Relaxed surfaces of ZrNF (P4/nmm)

Miller indices refer to the conventional cell with roughly a = 4.0 Å, c = 4.9 Å. A slab's termination, or an adsorbate's site, needn't be the most stable one. Unless it was free, the lattice is the bulk crystal's, which may come from another functional.

A (001) slab (6 F, 6 N and 6 Zr atoms), relaxed in r2SCAN+rVV10:
18
Lattice="3.8945 0 0 0 3.8945 0 0 0 31.1208" pbc="T T F"
F 1.947 0 7.612
Zr 1.947 0 9.52
N 0 0 10.375
N 1.947 1.947 10.375
Zr 0 1.947 11.251
F 1.947 0 12.676
F 0 1.947 13.268
Zr 1.947 0 14.692
N 0 0 15.56
N 1.947 1.947 15.56
Zr 0 1.947 16.429
F 1.947 0 17.853
F 0 1.947 18.445
Zr 1.947 0 19.87
N 0 0 20.746
N 1.947 1.947 20.746
Zr 0 1.947 21.601
F 0 1.947 23.509

A (001) slab (8 F, 8 N and 8 Zr atoms), relaxed in r2SCAN+rVV10 with the first 10 atoms held:
24
Lattice="3.8945 0 0 0 3.8945 0 0 0 36.297" pbc="T T F"
Zr 1.947 0 14.692
N 0 0 15.56
N 1.947 1.947 15.56
Zr 0 1.947 16.429
F 1.947 0 17.852
F 0 1.947 18.445
Zr 1.947 0 19.868
N 0 0 20.737
N 1.947 1.947 20.737
Zr 0 1.947 21.605
F 1.947 0 7.612
Zr 1.947 0 9.52
N 0 0 10.375
N 1.947 1.947 10.375
Zr 0 1.947 11.251
F 1.947 0 12.676
F 0 1.947 13.268
F 1.947 0 23.029
F 0 1.947 23.622
Zr 1.947 0 25.046
N 0 0 25.922
N 1.947 1.947 25.922
Zr 0 1.947 26.777
F 0 1.947 28.685
